Relaxed structures from a DFT study of the aqueous oxidation of the Ga-Sb bond of GaCl2(H2O)-SbH2 (a cluster model of GaSb) by H2O2; 3 further explicit waters

They can include metastable forms and fragments. Learned potentials proposed many of the starting structures.

The reactants' complex (2 Cl, 1 Ga, 12 H, 6 O and 1 Sb atoms, singlet), relaxed in B3LYP-D4 in a continuum of water:
22
pbc="F F F"
O 0.401 0.437 1.215
Ga 1.846 -0.149 -0.009
Cl 3.067 -1.366 1.429
Cl 0.759 -1.694 -1.323
Sb 2.761 1.944 -1.299
O -1.443 1.677 -0.224
O -2.743 1.063 -0.141
O -0.758 -1.466 2.684
O -0.65 1.003 -2.683
O -2.159 -1.524 0.252
H -0.341 0.905 0.725
H -0.014 -0.263 1.796
H 3.346 0.929 -2.557
H 4.267 1.852 -0.475
H -1.155 1.488 -1.166
H -2.53 0.097 0.026
H -1.153 -1.195 3.528
H -0.186 -2.222 2.895
H 0.054 1.592 -3.001
H -0.198 0.157 -2.502
H -1.388 -1.674 -0.325
H -1.785 -1.591 1.156

The products' complex (2 Cl, 1 Ga, 12 H, 6 O and 1 Sb atoms, singlet), relaxed in B3LYP-D4 in a continuum of water:
22
pbc="F F F"
O -2.145 -0.114 -1.075
Ga 1.159 -1.208 0.256
Cl 2.785 -1.112 1.746
Cl 1.186 -3.1 -0.881
Sb -1.543 -1.875 2.316
O -0.483 -0.785 0.946
O 1.598 0.158 -1.033
O -0.492 1.81 1.666
O -0.193 0.213 -2.902
O 1.56 2.499 0.063
H -2.71 -0.885 -1.237
H -1.556 -0.38 -0.317
H -0.142 -2.496 3.108
H -1.616 -3.286 1.325
H -0.994 0.116 -2.318
H 0.935 0.21 -1.806
H 2.341 2.685 0.607
H -1.334 2.185 1.367
H -0.529 0.848 1.411
H -0.282 1.081 -3.326
H 0.814 2.346 0.706
H 1.64 1.091 -0.621

An intermediate (2 Cl, 1 Ga, 12 H, 6 O and 1 Sb atoms, singlet), relaxed in B3LYP-D4 in a continuum of water:
22
pbc="F F F"
O 1.61 0.077 1.341
Ga 1.904 1.284 -0.004
Cl 3.197 0.497 -1.641
Cl 2.759 3.138 0.846
Sb -0.483 1.867 -1.14
O -1.434 0.161 -1.543
O 0.552 -1.593 -2.386
O -1.893 -1.065 0.845
O 0.579 -2.297 0.333
O -0.746 0.734 2.511
H 0.163 0.531 2.164
H 1.318 -0.797 0.979
H -0.564 2.507 -2.693
H -1.664 2.723 -0.295
H 1.341 -1.029 -2.447
H -0.183 -0.965 -2.187
H -1.663 -0.297 -0.689
H -1.597 -0.417 1.538
H 0.639 -2.152 -0.639
H -0.343 -2.035 0.546
H -0.721 0.499 3.451
H -2.773 -1.372 1.11

A reactant or product on its own (2 Cl, 1 Ga, 4 H, 2 O and 1 Sb atoms, singlet), relaxed in B3LYP-D4 in a continuum of water:
10
pbc="F F F"
O -1.605 2.073 -0.337
Ga -0.167 0.963 -0.561
Cl 1.692 2.083 -0.171
Cl -0.078 -0.135 -2.474
O -0.312 -0.401 0.791
Sb 0.944 -2.017 1.357
H -0.922 -0.156 1.508
H -2.429 1.65 -0.625
H 2.288 -1.237 0.628
H 0.588 -2.823 -0.117
